Relaxed surfaces of CoIr (P-6m2)

Miller indices refer to the conventional cell with roughly a = 2.7 Å, c = 4.1 Å. A slab's termination, or an adsorbate's site, needn't be the most stable one. Unless it was free, the lattice is the bulk crystal's, which may come from another functional.

A (0001) slab (3 Co and 3 Ir atoms, net moment 7 μB), relaxed in RPBE with the first 3 atoms held:
6
Lattice="2.6928 0 0 -1.3464 2.332 0 0 0 24.9071" pbc="T T F"
Co 0 0 5.952
Ir 0 1.555 8.021
Co 0 0 10.145
Ir 0 1.555 12.281
Co 0 0 14.411
Ir 0 1.555 16.469

A (0001) slab with O added as an adsorbate (21 Co, 21 Ir and 1 O atoms, net moment 49 μB), relaxed in RPBE with the first 21 atoms held:
43
Lattice="-1.3464 6.996 0 -6.7319 2.332 0 0 0 24.9071" pbc="T T F"
Ir -2.693 1.555 5.954
Ir -6.732 3.887 5.954
Ir -4.039 3.887 5.954
Ir -1.346 3.887 5.954
Ir -5.386 6.219 5.954
Ir -2.693 6.219 5.954
Ir -6.732 8.551 5.954
Co 0 0 8.013
Co -4.039 2.332 8.013
Co -1.346 2.332 8.013
Co -5.386 4.664 8.013
Co -2.693 4.664 8.013
Co -6.732 6.996 8.013
Co -4.039 6.996 8.013
Ir -2.693 1.555 10.145
Ir -6.732 3.887 10.145
Ir -4.039 3.887 10.145
Ir -1.346 3.887 10.145
Ir -5.386 6.219 10.145
Ir -2.693 6.219 10.145
Ir -6.732 8.551 10.145
Co 0.001 0 12.277
Co -4.049 2.339 12.267
Co -1.336 2.337 12.267
Co -5.386 4.664 12.283
Co -2.693 4.664 12.277
Co -6.732 6.995 12.277
Co -4.04 6.984 12.267
Ir -2.693 1.555 14.325
Ir -6.739 3.887 14.409
Ir -4.036 3.881 14.409
Ir -1.357 3.878 14.399
Ir -5.382 6.225 14.409
Ir -2.695 6.233 14.399
Ir -6.719 8.545 14.399
Co -4.047 2.348 16.518
Co -1.329 2.33 16.518
Co -5.386 4.664 16.454
Co -2.702 4.746 16.452
Co -6.799 6.947 16.452
Co -4.05 6.981 16.518
Co -8.002 9.295 16.452
O -2.693 1.555 17.583

A (0001) slab with O added as an adsorbate (21 Co, 21 Ir and 1 O atoms, net moment 49 μB), relaxed in RPBE with the first 21 atoms held:
43
Lattice="-1.3464 6.996 0 -6.7319 2.332 0 0 0 24.9071" pbc="T T F"
Ir -2.693 1.555 5.954
Ir -6.732 3.887 5.954
Ir -4.039 3.887 5.954
Ir -1.346 3.887 5.954
Ir -5.386 6.219 5.954
Ir -2.693 6.219 5.954
Ir -6.732 8.551 5.954
Co 0 0 8.013
Co -4.039 2.332 8.013
Co -1.346 2.332 8.013
Co -5.386 4.664 8.013
Co -2.693 4.664 8.013
Co -6.732 6.996 8.013
Co -4.039 6.996 8.013
Ir -2.693 1.555 10.145
Ir -6.732 3.887 10.145
Ir -4.039 3.887 10.145
Ir -1.346 3.887 10.145
Ir -5.386 6.219 10.145
Ir -2.693 6.219 10.145
Ir -6.732 8.551 10.145
Co -4.038 2.321 12.273
Co -1.345 2.341 12.276
Co -5.396 4.668 12.273
Co -2.684 4.671 12.273
Co -6.732 6.996 12.279
Co -4.048 6.992 12.276
Co -8.071 9.322 12.276
Ir -2.688 1.553 14.383
Ir -6.736 3.884 14.383
Ir -4.039 3.887 14.358
Ir -1.34 3.882 14.401
Ir -5.385 6.226 14.401
Ir -2.693 6.223 14.383
Ir -6.739 8.548 14.401
Co -4.087 2.371 16.435
Co -2.703 4.603 16.435
Co -5.328 4.686 16.435
Co -1.34 2.37 16.524
Co -6.732 6.996 16.464
Co -4.076 6.983 16.524
Co -8.048 9.303 16.524
O -1.346 0.777 17.554

A (0001) slab with CO added as an adsorbate (1 C, 21 Co, 21 Ir and 1 O atoms, net moment 48.1 μB), relaxed in RPBE with the first 21 atoms held:
44
Lattice="-1.3464 6.996 0 -6.7319 2.332 0 0 0 24.9071" pbc="T T F"
Ir -2.693 1.555 5.954
Ir -6.732 3.887 5.954
Ir -4.039 3.887 5.954
Ir -1.346 3.887 5.954
Ir -5.386 6.219 5.954
Ir -2.693 6.219 5.954
Ir -6.732 8.551 5.954
Co 0 0 8.013
Co -4.039 2.332 8.013
Co -1.346 2.332 8.013
Co -5.386 4.664 8.013
Co -2.693 4.664 8.013
Co -6.732 6.996 8.013
Co -4.039 6.996 8.013
Ir -2.693 1.555 10.145
Ir -6.732 3.887 10.145
Ir -4.039 3.887 10.145
Ir -1.346 3.887 10.145
Ir -5.386 6.219 10.145
Ir -2.693 6.219 10.145
Ir -6.732 8.551 10.145
Co -0.001 0 12.278
Co -4.04 2.334 12.276
Co -1.348 2.331 12.276
Co -5.384 4.669 12.276
Co -2.692 4.663 12.276
Co -6.729 6.992 12.276
Co -4.045 6.995 12.276
Ir -2.695 1.552 14.39
Ir -6.733 3.883 14.394
Ir -4.042 3.889 14.39
Ir -1.345 3.887 14.39
Ir -5.386 6.219 14.402
Ir -2.691 6.22 14.394
Ir -6.736 8.552 14.394
Co -0.001 0 16.529
Co -4.025 2.327 16.452
Co -1.351 2.347 16.452
Co -5.388 4.674 16.46
Co -2.705 4.653 16.452
Co -6.724 6.992 16.46
Co -4.048 6.99 16.46
C -1.348 6.996 18.283
O 0 0 19.449

A (0001) slab with CO added as an adsorbate (1 C, 21 Co, 21 Ir and 1 O atoms, net moment 47.8 μB), relaxed in RPBE with the first 21 atoms held:
44
Lattice="-1.3464 6.996 0 -6.7319 2.332 0 0 0 24.9071" pbc="T T F"
Ir -2.693 1.555 5.954
Ir -6.732 3.887 5.954
Ir -4.039 3.887 5.954
Ir -1.346 3.887 5.954
Ir -5.386 6.219 5.954
Ir -2.693 6.219 5.954
Ir -6.732 8.551 5.954
Co 0 0 8.013
Co -4.039 2.332 8.013
Co -1.346 2.332 8.013
Co -5.386 4.664 8.013
Co -2.693 4.664 8.013
Co -6.732 6.996 8.013
Co -4.039 6.996 8.013
Ir -2.693 1.555 10.145
Ir -6.732 3.887 10.145
Ir -4.039 3.887 10.145
Ir -1.346 3.887 10.145
Ir -5.386 6.219 10.145
Ir -2.693 6.219 10.145
Ir -6.732 8.551 10.145
Co -4.046 2.338 12.27
Co -1.337 2.335 12.27
Co -5.385 4.663 12.275
Co -2.69 4.664 12.279
Co -6.733 6.997 12.279
Co -4.04 6.986 12.27
Co -1.346 6.993 12.279
Ir -2.692 1.554 14.343
Ir -6.736 3.886 14.398
Ir -4.036 3.881 14.399
Ir -1.349 3.881 14.4
Ir -5.381 6.222 14.398
Ir -2.694 6.223 14.4
Ir -6.725 8.549 14.401
Co -3.999 2.316 16.498
Co -1.379 2.303 16.498
Co -5.386 4.663 16.451
Co -2.695 4.689 16.456
Co -6.751 6.976 16.457
Co -4.045 7.037 16.498
Co -8.052 9.318 16.457
C -2.685 1.551 17.811
O -2.692 1.553 19.009

A (0001) slab with CO added as an adsorbate (1 C, 21 Co, 21 Ir and 1 O atoms, net moment 48.8 μB), relaxed in RPBE with the first 21 atoms held:
44
Lattice="-1.3464 6.996 0 -6.7319 2.332 0 0 0 24.9071" pbc="T T F"
Co 0 0 5.952
Co -4.039 2.332 5.952
Co -1.346 2.332 5.952
Co -5.386 4.664 5.952
Co -2.693 4.664 5.952
Co -6.732 6.996 5.952
Co -4.039 6.996 5.952
Ir -2.693 1.555 8.021
Ir -6.732 3.887 8.021
Ir -4.039 3.887 8.021
Ir -1.346 3.887 8.021
Ir -5.386 6.219 8.021
Ir -2.693 6.219 8.021
Ir -6.732 8.551 8.021
Co 0 0 10.145
Co -4.039 2.332 10.145
Co -1.346 2.332 10.145
Co -5.386 4.664 10.145
Co -2.693 4.664 10.145
Co -6.732 6.996 10.145
Co -4.039 6.996 10.145
Ir -2.691 1.556 12.276
Ir -6.732 3.886 12.289
Ir -4.042 3.888 12.273
Ir -1.347 3.883 12.273
Ir -5.386 6.216 12.276
Ir -2.69 6.219 12.273
Ir -6.734 8.552 12.276
Co -4.05 2.346 14.394
Co -1.322 2.311 14.413
Co -6.726 2.363 14.413
Co -5.416 4.653 14.413
Co -2.693 4.663 14.399
Co -6.739 6.979 14.394
Co -4.022 6.997 14.394
Ir -2.705 1.55 16.438
Ir -4.031 3.889 16.442
Ir -1.354 3.892 16.442
Ir -5.384 6.229 16.439
Ir -2.695 6.209 16.442
Ir -6.723 8.542 16.438
Ir -6.732 3.885 16.828
C -6.736 3.88 18.671
O -6.74 3.874 19.834

A (0001) slab (21 Co and 21 Ir atoms, net moment 48.9 μB), relaxed in RPBE with the first 21 atoms held:
42
Lattice="-1.3464 6.996 0 -6.7319 2.332 0 0 0 24.9071" pbc="T T F"
Ir -2.693 1.555 5.954
Ir -6.732 3.887 5.954
Ir -4.039 3.887 5.954
Ir -1.346 3.887 5.954
Ir -5.386 6.219 5.954
Ir -2.693 6.219 5.954
Ir -6.732 8.551 5.954
Co 0 0 8.013
Co -4.039 2.332 8.013
Co -1.346 2.332 8.013
Co -5.386 4.664 8.013
Co -2.693 4.664 8.013
Co -6.732 6.996 8.013
Co -4.039 6.996 8.013
Ir -2.693 1.555 10.145
Ir -6.732 3.887 10.145
Ir -4.039 3.887 10.145
Ir -1.346 3.887 10.145
Ir -5.386 6.219 10.145
Ir -2.693 6.219 10.145
Ir -6.732 8.551 10.145
Co -0.001 0 12.271
Co -4.039 2.332 12.271
Co -1.347 2.332 12.271
Co -5.386 4.664 12.271
Co -2.693 4.664 12.271
Co -6.732 6.996 12.271
Co -4.04 6.996 12.271
Ir -2.694 1.554 14.388
Ir -6.733 3.886 14.388
Ir -4.04 3.887 14.388
Ir -1.347 3.886 14.388
Ir -5.386 6.219 14.388
Ir -2.693 6.219 14.388
Ir -6.733 8.551 14.388
Co -0.001 0 16.451
Co -4.04 2.332 16.452
Co -1.348 2.332 16.453
Co -5.387 4.664 16.453
Co -2.694 4.664 16.453
Co -6.733 6.996 16.453
Co -4.04 6.996 16.453
